Relaxed structures: amorphous Sn65Zn25Ga10 oxide

A learned potential made each cell by melting and quenching, and DFT then relaxed it at 0 K.

A cell of the glass, with its volume free (Ga4O63Sn24Zn9), relaxed in r2SCAN+rVV10:
100
Lattice="10.7445 0 0 0 10.7445 0 0 0 10.7445" pbc="T T T"
O 4.629 2.266 0.109
Sn 0.403 6.609 0.233
O 3.408 4.569 0.605
O 9.15 3.091 0.652
O 6.524 4.168 0.684
Sn 5.542 0.545 0.873
Sn 3.366 8.833 0.88
Zn 7.657 8.396 1.055
Sn 8.316 4.863 1.194
O 2.032 7.202 1.335
O 10.168 8.151 1.265
Sn 10.054 1.592 1.726
Zn 4.822 3.582 1.698
O 0.844 2.964 1.776
O 3.834 10.679 1.831
O 6.808 9.93 1.877
O 10.365 5.663 2.103
O 7.786 6.836 2.178
O 0.406 0.087 2.355
O 5.787 1.751 2.624
O 4.057 8.032 2.65
O 8.436 1.471 2.885
Ga 0.444 4.25 3.038
O 3.344 2.706 3.102
O 8.155 4.438 3.125
Sn 9.641 7.432 3.092
Sn 2.466 7.011 3.307
O 2.031 5.05 3.353
O 5.466 4.36 3.506
Sn 4.035 0.902 3.627
O 9.176 9.324 3.687
Sn 7.48 10.533 3.723
Sn 7.047 2.943 3.8
Zn 6.72 5.929 3.771
O 0.786 8.012 3.803
Sn 0.442 10.072 4.177
O 5.426 10.287 4.192
Zn 4.994 8.447 4.383
O 2.383 0.094 4.501
Sn 3.549 4.127 4.498
O 10.381 3.805 4.641
O 3.692 6.148 4.718
O 9.073 6.701 4.871
O 7.247 1.427 5.041
O 6.303 7.236 5.115
O 10.219 0.795 5.202
O 3.288 8.41 5.447
O 4.491 1.547 5.583
O 7.374 4.055 5.569
O 7.396 9.797 5.665
Sn 9.135 4.937 5.771
Zn 0.448 2.416 5.863
O 2.183 3.254 5.855
O 0.848 9.561 6.19
O 4.509 4.258 6.29
Ga 3.181 6.8 6.384
Sn 2.85 10.129 6.385
Sn 7.603 7.98 6.509
Sn 6.214 0.648 6.552
O 1.503 6.345 6.943
Zn 6.136 4.942 7.006
Sn 9.785 10.699 7.021
O 9.364 8.682 7.114
O 4.824 10.042 7.087
Sn 3.662 2.632 7.18
O 7.789 6.055 7.195
O 10.153 4.783 7.478
Zn 0.496 7.998 7.539
O 2.521 0.992 7.602
O 10.295 1.904 7.578
O 7.941 0.571 7.732
O 4.304 6.758 7.831
O 5.482 2.043 7.967
Ga 1.159 4.891 8.173
O 2.731 9.141 8.241
O 6.651 8.533 8.272
O 2.853 3.877 8.621
Sn 4.696 8.637 8.648
O 0.211 10.3 8.653
Zn 8.699 5.423 8.752
O 8.043 3.494 8.905
O 5.541 4.701 8.943
Zn 7.397 10.236 9.216
Ga 2.004 10.719 9.185
Sn 9.672 2.444 9.409
O 10.742 7.76 9.408
Sn 3.861 5.604 9.6
Sn 6.241 2.95 9.717
O 0.483 3.709 9.667
O 1.803 5.9 9.669
O 6.964 1.107 10.319
O 8.426 9.152 10.302
O 4.714 9.892 10.299
O 1.934 1.299 10.426
O 4.326 7.425 10.362
Sn 10.381 9.494 10.434
O 9.238 5.85 10.487
O 9.88 0.782 10.643
Sn 2.163 3.137 10.738
O 1.726 9.526 10.707

A cell of the glass, with its volume free (Ga4O63Sn24Zn9), relaxed in r2SCAN+rVV10:
100
Lattice="10.6874 0 0 0 10.6874 0 0 0 10.6874" pbc="T T T"
O 5.447 0.812 0.139
O 2.682 8.53 0.145
Sn 2.672 4.5 0.221
O 9.14 6.6 0.183
O 2.753 0.535 0.335
O 5.647 8.958 0.322
O 1.28 2.969 0.36
O 4.147 3.146 0.415
Sn 5.35 7.009 0.567
O 8.336 9.508 0.637
O 0.267 8.762 1.081
O 6.24 5.213 1.167
Sn 6.972 0.252 1.348
Ga 1.557 7.196 1.298
Sn 9.974 2.56 1.392
Sn 4.003 1.639 1.708
O 8.521 4.05 1.723
O 2.743 5.711 1.82
Sn 9.235 7.791 1.828
Sn 1.818 9.933 1.915
O 0.631 0.945 2.026
O 8.558 1.195 2.229
O 0.056 6.51 2.362
O 3.843 10.35 2.366
O 4.948 7.439 2.456
O 5.826 1.732 2.552
O 0.284 3.399 2.938
O 2.244 8.126 2.946
Sn 6.96 4.819 3
O 7.88 6.624 3.008
O 6.936 9.918 3.009
O 2.96 2.408 3.202
Zn 5.155 9.207 3.346
Sn 3.66 6.33 3.481
O 9.309 8.806 3.572
O 5.013 4.89 3.811
Sn 0.274 5.225 3.769
Sn 1.14 1.733 3.879
O 1.504 10.414 3.984
Sn 8.639 10.633 4.07
Ga 6.032 1.943 4.361
O 7.209 3.41 4.356
O 2.127 5.258 4.378
O 9.958 1.368 4.631
Zn 7.768 7.741 4.623
Zn 3.536 3.608 4.802
O 9.454 4.74 4.859
O 5.988 8.347 4.893
Sn 2.091 8.916 5.085
Zn 8.905 2.849 5.166
O 3.45 7.372 5.199
O 7.216 0.836 5.276
O 0.616 7.414 5.39
O 1.687 2.727 5.5
O 4.798 2.349 5.626
O 3.785 9.882 5.89
O 8.821 9.804 6.015
Zn 1.904 6.182 6.344
O 8.548 7.107 6.346
Sn 4.847 8.26 6.51
O 3.245 4.688 6.57
Zn 9.138 5.125 6.683
Sn 10.116 8.44 6.763
Zn 6.198 2.958 6.947
O 1.229 9.466 6.882
O 8.259 3.216 7.028
Ga 7.295 0 7.085
Zn 4.102 0.689 7.217
O 5.714 6.525 7.216
Sn 1.767 3.378 7.356
O 0.412 4.996 7.377
O 6.41 9.065 7.604
O 3.23 7.312 7.739
O 5.935 1.153 7.797
Sn 7.406 7.336 8.115
O 2.796 1.802 8.223
O 0.25 2.274 8.201
Sn 4.23 5.449 8.207
O 5.474 3.954 8.401
O 0.512 7.477 8.366
O 8.504 0.553 8.464
O 8.596 5.67 8.493
O 8.972 8.608 8.548
O 3.717 9.871 8.678
Sn 8.993 2.509 8.787
Sn 2.083 8.705 8.762
O 2.535 4.406 8.932
Sn 10.509 5.811 9.279
O 0.76 10.215 9.392
Zn 5.525 2.463 9.637
Sn 1.434 1.445 9.701
O 6.696 6.596 9.826
Sn 9.495 10.064 9.822
O 7.421 3.004 9.998
O 9.754 4.04 10.041
O 4.047 5.991 10.172
O 9.888 1.36 10.429
Ga 4.216 9.944 10.454
Sn 7.868 4.939 10.591
O 1.256 5.993 10.583

A cell of the glass, with its volume free (Ga4O63Sn24Zn9), relaxed in r2SCAN+rVV10:
100
Lattice="10.7914 0 0 0 10.7914 0 0 0 10.7914" pbc="T T T"
O 2.379 0.904 0.159
Ga 2.797 5.604 0.174
Sn 5.961 3.346 0.289
O 1.621 4.055 0.349
Sn 8.865 1.874 0.471
Zn 0.469 0.097 0.718
Zn 4.336 0.113 0.768
O 1.401 6.634 0.946
O 4.236 6.85 0.89
Sn 7.848 9.759 1.034
O 4.111 4.247 1.109
Sn 0.035 5.095 1.288
Zn 2.822 2.661 1.401
O 9.359 0.232 1.613
O 9.494 3.451 1.657
O 8.884 6.098 1.695
O 7.102 2.059 1.814
O 6.624 4.619 1.762
Zn 2.003 8.184 1.869
O 6.045 10.179 2.058
Sn 5.001 5.709 2.336
O 3.442 9.538 2.255
O 0.98 9.887 2.418
O 4.136 1.419 2.497
O 8.423 8.781 2.637
O 1.539 2.052 2.883
O 6.208 7.287 2.891
Sn 8.011 3.556 3.026
O 0.631 4.965 3.12
O 3.371 7.078 3.129
Sn 2.507 0.286 3.305
Zn 10.124 9.475 3.317
Sn 6.038 0.97 3.419
Sn 4.914 8.798 3.366
Sn 8.242 6.977 3.459
O 10.192 7.321 3.847
O 7.786 0.362 4.193
O 6.454 2.814 4.236
Sn 0.736 3.341 4.187
O 4.757 5.149 4.249
O 7.716 5.141 4.287
O 9.516 3.032 4.39
O 4.845 10.495 4.506
Sn 3.102 6.324 4.915
O 2.301 4.456 4.966
O 2.114 0 5.151
O 4.591 7.961 5.256
O 7.978 7.771 5.402
O 10.119 9.556 5.382
Sn 5.895 4.203 5.588
O 1.558 7.326 5.784
Sn 10.326 7.56 5.804
Zn 8.906 4.094 5.864
Sn 8.414 10.432 5.907
O 1.04 2.709 6.112
O 9.986 5.618 6.269
Zn 3.51 10.283 6.291
Sn 6.228 7.864 6.401
O 4.474 3.11 6.548
O 6.616 9.865 6.579
O 3.475 5.84 6.832
O 6.051 5.914 6.776
O 9.082 1.233 6.852
Sn 2.563 3.933 6.921
O 7.332 3.792 6.98
Ga 10.768 1.759 7.293
O 2.626 8.979 7.707
Sn 2.127 7.086 7.801
O 3.945 0.347 8.01
O 9.884 3.315 8.044
O 10.763 7.538 7.978
O 8.696 9.502 8.018
O 6.506 1.219 8.132
O 1.344 5.19 8.094
Zn 8.063 2.392 8.235
O 5.641 8.343 8.247
O 1.163 0.879 8.277
Sn 10.165 5.279 8.259
Sn 4.718 2.131 8.447
Ga 6.664 5.154 8.38
O 8.306 6.059 8.539
O 2.891 3.04 8.67
Sn 6.852 10.104 8.725
O 5.472 3.946 9.141
Ga 10.064 8.922 9.127
Sn 2.4 10.373 9.182
O 3.268 6.6 9.416
Zn 1.428 2.432 9.814
Sn 4.887 7.764 10.031
O 0.741 9.507 10.037
O 7.788 3.194 10.145
O 6.36 6.185 10.131
O 7.875 0.303 10.27
O 10.041 5.484 10.266
O 3.793 9.431 10.333
O 10.602 1.68 10.449
O 4.975 1.715 10.5
O 6.477 8.988 10.491
Sn 8.294 6.507 10.591
O 9.041 8.352 10.617

A cell of the glass, with its volume free (Ga4O64Sn24Zn10), relaxed in r2SCAN+rVV10:
102
Lattice="10.7895 0 0 0 10.7895 0 0 0 10.7895" pbc="T T T"
Zn 5.643 7.685 0.033
O 3.462 0.361 0.348
O 5.462 5.765 0.299
Sn 7.756 10.707 0.483
Sn 4.686 1.952 0.695
O 0.015 3.74 0.685
O 1.649 9.382 0.663
O 0.502 1.113 0.764
O 1.861 6.462 0.754
O 9.378 9.041 0.791
Zn 0.445 7.99 1.13
O 4.205 8.437 1.191
O 6.818 9.198 1.406
O 5.93 3.328 1.479
Sn 9.705 2.26 1.581
O 2.711 2.394 1.636
Zn 0.618 5.301 1.712
Sn 1.976 0.251 1.839
Sn 8.184 7.606 1.899
Ga 5.541 5.151 2.126
O 8.18 1.013 2.204
O 10.041 6.7 2.244
Zn 3.201 6.963 2.207
O 5.451 0.923 2.371
O 3.732 5.178 2.627
O 6.579 6.72 2.624
Sn 5.284 9.571 2.637
O 8.625 3.629 2.682
O 3.471 10.384 3.023
Sn 6.91 2.497 3.119
O 10.752 2.318 3.288
Zn 2.59 3.791 3.384
O 0.869 4.833 3.538
O 1.611 7.804 3.471
O 9.05 8.569 3.551
O 1.078 10.441 3.617
O 6.042 4.206 3.816
O 4.349 8.139 3.853
Zn 4.212 1.264 4.214
Sn 10.587 7.349 4.184
O 6.598 9.354 4.232
O 2.505 2.121 4.382
Sn 9.993 3.983 4.37
Sn 2.702 9.199 4.538
O 6.2 1.415 4.703
Sn 0.571 1.194 4.848
O 9.376 0.683 5.046
Ga 5.827 7.729 5.004
Sn 8.468 9.77 5.073
O 9.974 5.833 5.285
O 7.39 6.76 5.333
O 8.207 3.624 5.35
Sn 6.522 4.92 5.648
O 3.756 10.647 5.566
O 4.858 6.137 5.736
O 10.282 8.667 5.793
O 0.144 2.897 5.916
O 2.499 8.169 6.275
O 1.174 0.074 6.457
O 5.525 3.357 6.524
Sn 6.467 1.444 6.661
O 5.237 8.584 6.687
O 7.309 10.323 6.725
Zn 8.867 6.425 6.768
Sn 3.006 0.658 7.218
O 2.618 2.662 7.244
Zn 8.745 3.527 7.226
Sn 0.902 8.957 7.34
Sn 4.095 7.045 7.389
O 7.521 5.126 7.575
Ga 0.854 3.308 7.679
O 4.843 1.232 7.848
O 0.681 7.069 7.908
O 8.37 7.891 7.877
O 7.876 1.978 7.957
O 10.203 4.433 7.961
Sn 4.259 3.468 8.137
O 3.405 5.301 8.068
Sn 6.597 8.943 8.139
O 2.459 10.07 8.53
O 5.807 6.981 8.648
O 10.577 9.558 8.911
O 0.787 1.916 8.992
O 3.139 7.622 9.202
O 5.887 3.632 9.269
O 1.459 4.357 9.423
Sn 1.657 6.309 9.481
O 7.899 9.794 9.503
Zn 10.479 0.507 9.609
Sn 6.774 5.434 9.563
Sn 9.257 8.199 9.645
O 5.287 9.362 9.646
Ga 7.408 2.506 9.691
Zn 9.946 4.749 9.857
O 3.577 2.769 9.963
Sn 3.352 9.365 10.241
O 8.182 4.127 10.266
O 10.458 6.664 10.252
O 6.343 1.204 10.537
O 8.965 1.464 10.528
Sn 1.663 2.746 10.639
O 7.786 7.054 10.631

A cell of the glass, with its volume free (Ga2O63Sn25Zn10), relaxed in r2SCAN+rVV10:
100
Lattice="10.7941 0 0 0 10.7941 0 0 0 10.7941" pbc="T T T"
O 9.423 6.94 0.034
O 3.27 3.155 0.094
Sn 10.263 8.836 0.075
O 1.582 0.992 0.192
Sn 2.713 8.658 0.229
Sn 2.608 5.048 0.582
Sn 10.404 1.539 0.674
O 3.531 6.885 0.699
O 8.365 2.032 0.755
Sn 6.936 3.445 0.9
Sn 3.506 1.271 1.011
O 7.009 10.395 0.967
O 6.308 7.011 1.098
O 8.627 4.737 1.156
O 0.747 4.964 1.363
O 0.995 8.198 1.425
O 3.616 9.854 1.592
O 5.26 1.941 1.658
Sn 8.241 6.774 1.745
O 9.036 8.661 1.837
O 10.182 0.116 2.118
O 0.228 2.542 2.329
O 3.579 4.939 2.382
Sn 8.145 10.41 2.561
O 6.313 4.051 2.717
Zn 5.38 5.972 2.719
O 2.667 1.157 2.867
Sn 10.433 4.37 2.977
O 9.957 6.315 2.951
Sn 0.468 7.876 3.339
O 7.455 1.308 3.446
O 7.263 6.508 3.464
Sn 0.718 0.996 3.565
Sn 5.579 2.279 3.597
Sn 3.342 10.121 3.575
O 1.318 9.804 3.756
O 8.897 3.712 3.988
O 5.058 0.278 4.057
O 2.022 6.873 4.142
O 7.373 9.33 4.178
O 1.076 4.129 4.342
Sn 3.008 4.906 4.313
Zn 7.29 4.717 4.411
O 9.839 0.776 4.543
O 4.036 3.078 4.59
O 4.693 5.99 4.724
O 9.921 8.29 4.69
Zn 8.114 7.488 4.935
Sn 8.442 2.051 5.164
O 6.599 2.883 5.315
O 1.547 1.515 5.404
O 3.343 9.402 5.405
Zn 9.424 9.955 5.474
Sn 6.205 10.328 5.577
Zn 2.552 7.702 5.856
O 7.161 5.768 6.037
Ga 1.078 3.238 6.052
O 7.955 0.292 6.205
O 9.813 2.948 6.345
O 2.666 4.503 6.28
Zn 1.776 10.542 6.273
Zn 4.603 2.605 6.453
Sn 5.313 6.036 6.71
O 5.793 8.807 6.838
O 0.043 9.792 6.84
O 5.165 0.702 6.893
O 8.69 7.571 6.884
O 1.02 7.015 7.075
O 3.606 6.866 7.274
Ga 10.405 8.082 7.433
O 5.367 4.167 7.524
Zn 8.135 5.817 7.7
O 0.802 3.997 7.771
O 2.791 10.309 7.902
Sn 2.105 5.558 7.968
O 0.493 1.336 8.236
O 3.374 2.514 8.174
Zn 7.479 8.513 8.166
Sn 9.94 2.925 8.337
Sn 4.76 10.029 8.31
Zn 9.882 10.725 8.334
O 6.389 6.732 8.538
O 8.582 1.471 8.606
O 9.055 4.712 8.885
O 9.458 8.761 8.945
Sn 2.259 1.082 9.034
O 6.664 10.063 9.023
Sn 4.721 3.495 9.324
O 3.654 5.305 9.421
O 4.304 8.505 9.67
O 1.226 5.792 9.84
O 1.219 9.14 9.846
O 3.998 0.479 10
O 6.261 2.339 10.007
Sn 7.495 0.687 10.166
Sn 5.237 6.721 10.21
O 10.623 3.137 10.272
O 9.626 10.763 10.418
Sn 10.211 5.127 10.539
O 5.765 4.735 10.643

A cell of the glass, with its volume free (Ga4O63Sn24Zn9), relaxed in r2SCAN+rVV10:
100
Lattice="10.7645 0 0 0 10.7645 0 0 0 10.7645" pbc="T T T"
O 9.317 2.307 0.177
O 8.177 8.028 0.218
O 9.526 10.454 0.44
O 7.981 4.892 0.452
O 5.935 6.806 0.481
O 2.905 7.075 0.462
O 5.244 9.448 0.715
Sn 9.997 8.457 1.01
Zn 2.998 9.035 1.083
O 3.081 4.463 1.231
O 10.272 6.385 1.303
Ga 9.991 1.182 1.428
Sn 1.497 5.858 1.39
O 0.388 3.934 1.508
Sn 5.575 2.584 1.568
Zn 4.498 6.01 1.551
Sn 6.763 8.443 1.608
Sn 2.082 2.697 1.658
O 1.049 8.581 1.872
O 0.967 1.047 2.066
O 3.833 1.746 2.13
O 6.29 0.7 2.186
O 7.455 2.931 2.312
O 5.501 4.48 2.292
Sn 7.44 4.98 2.365
O 8.747 9.083 2.59
O 7.239 6.883 2.938
O 3.049 9.754 2.933
O 9.425 1.466 3.144
O 1.652 5.903 3.326
O 4.495 6.932 3.301
O 6.017 9.141 3.401
Sn 4.704 10.71 3.392
Sn 7.479 1.48 3.719
Ga 1.509 8.866 3.662
O 1.454 2.951 3.791
O 8.834 4.836 3.79
Zn 10.564 5.603 3.837
Sn 0.387 1.299 4.131
O 10.521 7.562 4.278
O 5.535 1.536 4.444
Zn 3.126 6.382 4.458
O 0.336 10.111 4.467
Sn 6.014 7.356 4.559
Sn 9.113 8.959 4.594
O 8.24 0.02 4.975
O 2.319 8.083 5.239
O 7.924 2.717 5.326
Ga 7.997 4.574 5.442
O 6.363 5.432 5.386
O 4.473 10.192 5.463
O 2.947 1.767 5.576
Sn 2.189 3.566 5.613
O 0.63 4.887 5.591
O 7.514 8.245 5.605
O 3.548 4.968 5.703
Zn 0.714 7.274 5.981
O 10.463 1.492 6.066
O 4.791 7.295 6.283
Sn 4.694 1.298 6.361
Sn 8.447 1.25 6.618
O 10.223 8.737 6.674
O 8.939 5.312 6.768
Sn 3.575 8.939 6.762
Zn 0.398 10.534 6.855
O 6.518 0.764 7.036
O 5.315 3.229 7.079
Sn 5.07 5.29 7.05
Zn 6.961 9.323 7.298
O 2.237 10.389 7.272
O 1.566 3.39 7.536
Sn 10.624 4.662 7.471
O 0.646 6.513 7.792
O 8.714 10.44 7.935
O 5.165 9.294 8.11
O 8.203 2.393 8.326
O 7.718 7.841 8.388
Sn 9.704 7.774 8.389
O 2.688 8.225 8.409
O 4.428 1.269 8.513
O 6.402 5.126 8.553
O 3.639 5.273 8.633
Sn 6.189 2.391 8.732
O 0.195 0.706 8.896
Ga 1.086 2.303 8.988
O 10.383 3.52 9.068
Zn 1.599 9.916 9.166
O 9.294 5.979 9.344
Sn 2.276 6.591 9.252
Sn 8.873 0.802 9.612
Sn 4.89 10.414 9.736
Sn 7.296 6.393 9.811
O 0.156 8.483 9.827
O 6.74 0.753 9.939
Zn 3.568 3.895 10.013
O 1.137 5.323 10.196
O 2.248 2.493 10.374
O 5.362 3.157 10.429
O 3.001 10.292 10.399
Sn 9.923 4.536 10.754
